Relaxed structures: Ca3Pt6B2Si

One point defect at a time was put into Ca3Pt6B2Si: Ca vacancy (20-fold site); Ca vacancy (16-fold site); B interstitial. The perfect cell has 36 atoms. Its lattice was held, and the atoms relaxed.

Ca3Pt6B2Si (C2/m), relaxed in r2SCAN:
{"group": "C2/m", "cell": {"a": 9.601, "b": 5.543, "c": 7.913, "beta": 113.86}, "sites": [["B", "4i", 0.1697, 0.5, 0.009], ["Ca", "2a", 0, 0, 0], ["Ca", "4i", 0.1434, 0, 0.4301], ["Pt", "4i", 0.0681, 0.5, 0.2083], ["Pt", "8j", 0.1799, 0.252, 0.7915], ["Si", "2d", 0, 0.5, 0.5]]}

Ca3Pt6B2Si (C2/m), relaxed in PBEsol:
{"group": "C2/m", "cell": {"a": 9.536, "b": 5.506, "c": 7.88, "beta": 113.79}, "sites": [["B", "4i", 0.1691, 0.5, 0.0072], ["Ca", "2a", 0, 0, 0], ["Ca", "4i", 0.1429, 0, 0.4288], ["Pt", "4i", 0.0685, 0.5, 0.2089], ["Pt", "8j", 0.1798, 0.2516, 0.7909], ["Si", "2d", 0, 0.5, 0.5]]}

A neutral Ca vacancy (20-fold site) in Ca3Pt6B2Si (C2/m), 36-atom cell, relaxed in r2SCAN:
{"group": "C2/m", "cell": {"a": 9.601, "b": 16.63, "c": 7.913, "beta": 113.86}, "sites": [["B", "4i", 0.1681, 0.5, 0.0091], ["B", "8j", 0.1695, 0.1658, 0.007], ["Ca", "4g", 0, 0.3333, 0], ["Ca", "4i", 0.1232, 0, 0.3788], ["Ca", "8j", 0.1456, 0.3352, 0.4309], ["Pt", "4i", 0.0699, 0.5, 0.2125], ["Pt", "8j", 0.0666, 0.1678, 0.2042], ["Pt", "8j", 0.1794, 0.417, 0.7962], ["Pt", "8j", 0.18, 0.2496, 0.7913], ["Pt", "8j", 0.1832, 0.0845, 0.793], ["Si", "2d", 0, 0.5, 0.5], ["Si", "4h", 0, 0.1657, 0.5]]}

A neutral Ca vacancy (20-fold site) in Ca3Pt6B2Si (C2/m), 36-atom cell, relaxed in PBEsol:
{"group": "C2/m", "cell": {"a": 9.536, "b": 16.517, "c": 7.88, "beta": 113.79}, "sites": [["B", "4i", 0.1674, 0.5, 0.0074], ["B", "8j", 0.169, 0.1658, 0.0055], ["Ca", "4g", 0, 0.3334, 0], ["Ca", "4i", 0.1241, 0, 0.3806], ["Ca", "8j", 0.145, 0.335, 0.4297], ["Pt", "4i", 0.0702, 0.5, 0.2129], ["Pt", "8j", 0.0672, 0.1677, 0.2051], ["Pt", "8j", 0.1794, 0.4169, 0.7953], ["Pt", "8j", 0.1799, 0.2496, 0.7909], ["Pt", "8j", 0.1828, 0.0843, 0.7921], ["Si", "2d", 0, 0.5, 0.5], ["Si", "4h", 0, 0.1657, 0.5]]}

A neutral Ca vacancy (16-fold site) in Ca3Pt6B2Si (C2/m), 36-atom cell, relaxed in r2SCAN:
35
Lattice="0 3.2004 -7.2367 8.3148 4.8005 0 8.3148 -4.8005 0" pbc="T T T"
B 5.57 -0.005 -7.184
B 11.059 -0.005 -7.184
B 8.315 4.817 -7.173
Ca 8.315 -1.612 -6.868
Pt 2.827 3.173 -5.773
Pt 13.803 3.173 -5.773
Pt 6.874 5.564 -5.756
Pt 9.755 5.564 -5.756
Pt 4.166 0.8 -5.719
Pt 12.463 0.8 -5.719
Pt 6.927 0.871 -5.741
Pt 9.703 0.871 -5.741
Pt 8.315 3.212 -5.683
Ca 5.535 3.195 -4.112
Ca 11.094 3.195 -4.112
Si 2.817 1.551 -3.641
Si 13.812 1.551 -3.641
Si 8.315 1.686 -3.625
Ca 5.81 -0.158 -3.191
Ca 10.82 -0.158 -3.191
Ca 8.315 5.035 -3.09
Pt 6.921 -2.411 -1.47
Pt 9.709 -2.411 -1.47
Pt 2.771 0.016 -1.527
Pt 8.315 0.027 -1.461
Pt 13.859 0.016 -1.527
Pt 4.14 2.392 -1.518
Pt 6.947 2.41 -1.517
Pt 9.682 2.41 -1.517
Pt 12.49 2.392 -1.518
B 8.315 -1.582 -0.071
B 5.533 3.193 -0.086
B 11.097 3.193 -0.086
Ca 5.52 0.021 -0.034
Ca 11.11 0.021 -0.034

A neutral Ca vacancy (16-fold site) in Ca3Pt6B2Si (C2/m), 36-atom cell, relaxed in PBEsol:
35
Lattice="0 3.1787 -7.2101 8.2584 4.768 0 8.2584 -4.768 0" pbc="T T T"
B 5.529 -0.005 -7.17
B 10.988 -0.005 -7.17
B 8.258 4.782 -7.161
Ca 8.258 -1.6 -6.86
Pt 4.137 0.794 -5.698
Pt 12.38 0.794 -5.698
Pt 6.878 0.857 -5.715
Pt 9.639 0.857 -5.715
Pt 2.803 3.156 -5.739
Pt 8.258 3.189 -5.667
Pt 13.714 3.156 -5.739
Pt 6.835 5.528 -5.726
Pt 9.682 5.528 -5.726
Ca 5.5 3.176 -4.107
Ca 11.017 3.176 -4.107
Si 2.781 1.554 -3.627
Si 13.736 1.554 -3.627
Si 8.258 1.65 -3.614
Ca 5.74 -0.138 -3.163
Ca 10.777 -0.138 -3.163
Ca 8.258 4.979 -3.069
Pt 6.875 -2.393 -1.476
Pt 9.642 -2.393 -1.476
Pt 2.753 0.012 -1.522
Pt 8.258 0.023 -1.472
Pt 13.764 0.012 -1.522
Pt 4.116 2.376 -1.519
Pt 6.898 2.394 -1.515
Pt 9.619 2.394 -1.515
Pt 12.401 2.376 -1.519
B 8.258 -1.571 -0.059
B 5.497 3.171 -0.071
B 11.02 3.171 -0.071
Ca 5.486 0.017 -0.03
Ca 11.031 0.017 -0.03

A neutral B interstitial in Ca3Pt6B2Si (C2/m), 36-atom cell, relaxed in r2SCAN:
37
Lattice="0 3.2004 -7.2367 8.3148 4.8005 0 8.3148 -4.8005 0" pbc="T T T"
B 5.538 0.03 -7.18
B 11.097 0.05 -7.174
Ca 5.569 3.24 -7.207
B 8.365 4.86 -7.211
Pt 4.165 0.874 -5.764
Pt 8.417 3.242 -5.761
Pt 13.886 3.23 -5.753
Pt 9.736 5.692 -5.772
Pt 6.949 0.843 -5.722
Pt 12.526 0.83 -5.723
Pt 9.747 0.887 -5.738
Pt 2.795 3.245 -5.736
Pt 6.956 5.646 -5.723
Ca 11.398 3.413 -4.177
Ca 8.297 -1.636 -4.118
Ca 5.491 3.243 -4.108
B 9.313 2.249 -3.975
Si 13.932 1.579 -3.612
Si 2.745 1.704 -3.617
Si 7.77 1.291 -3.448
Ca 8.376 4.756 -3.15
Ca 11.038 0.123 -3.139
Ca 5.41 -0.041 -3.048
Pt 9.695 2.436 -1.649
Pt 6.915 -2.423 -1.484
Pt 9.695 -2.387 -1.53
Pt 13.832 0.034 -1.516
Pt 2.786 0.056 -1.505
Pt 12.487 2.433 -1.503
Pt 4.116 2.455 -1.496
Pt 8.262 0.016 -1.436
Pt 6.897 2.402 -1.433
B 11.045 3.227 -0.121
Ca 8.337 -4.755 -0.016
B 8.318 -1.619 -0.028
B 13.834 -1.551 -0.037
Ca 11.071 0.032 -0.018

A neutral B interstitial in Ca3Pt6B2Si (C2/m), 36-atom cell, relaxed in PBEsol:
37
Lattice="0 3.1787 -7.2101 8.2584 4.768 0 8.2584 -4.768 0" pbc="T T T"
B 5.497 0.026 -7.171
B 11.013 0.056 -7.155
Ca 5.526 3.219 -7.185
B 8.317 4.828 -7.193
Pt 6.897 0.835 -5.71
Pt 12.435 0.825 -5.695
Pt 4.138 0.869 -5.743
Pt 9.677 0.879 -5.691
Pt 2.771 3.224 -5.716
Pt 8.352 3.219 -5.721
Pt 13.795 3.209 -5.727
Pt 6.908 5.603 -5.705
Pt 9.668 5.646 -5.736
Ca 11.329 3.396 -4.168
Ca 8.243 -1.622 -4.113
Ca 5.457 3.221 -4.105
B 9.269 2.246 -3.947
Si 13.834 1.573 -3.6
Si 2.732 1.689 -3.606
Si 7.713 1.278 -3.451
Ca 10.968 0.115 -3.115
Ca 8.314 4.73 -3.128
Ca 5.375 -0.04 -3.029
Pt 9.629 2.42 -1.657
Pt 6.871 -2.402 -1.49
Pt 9.629 -2.368 -1.524
Pt 13.741 0.03 -1.513
Pt 2.763 0.054 -1.505
Pt 4.091 2.436 -1.497
Pt 12.399 2.417 -1.504
Pt 8.211 0.015 -1.432
Pt 6.851 2.387 -1.435
B 10.966 3.203 -0.109
Ca 8.281 -4.727 -0.016
B 8.265 -1.607 -0.018
B 13.74 -1.544 -0.028
Ca 10.994 0.032 -0.013
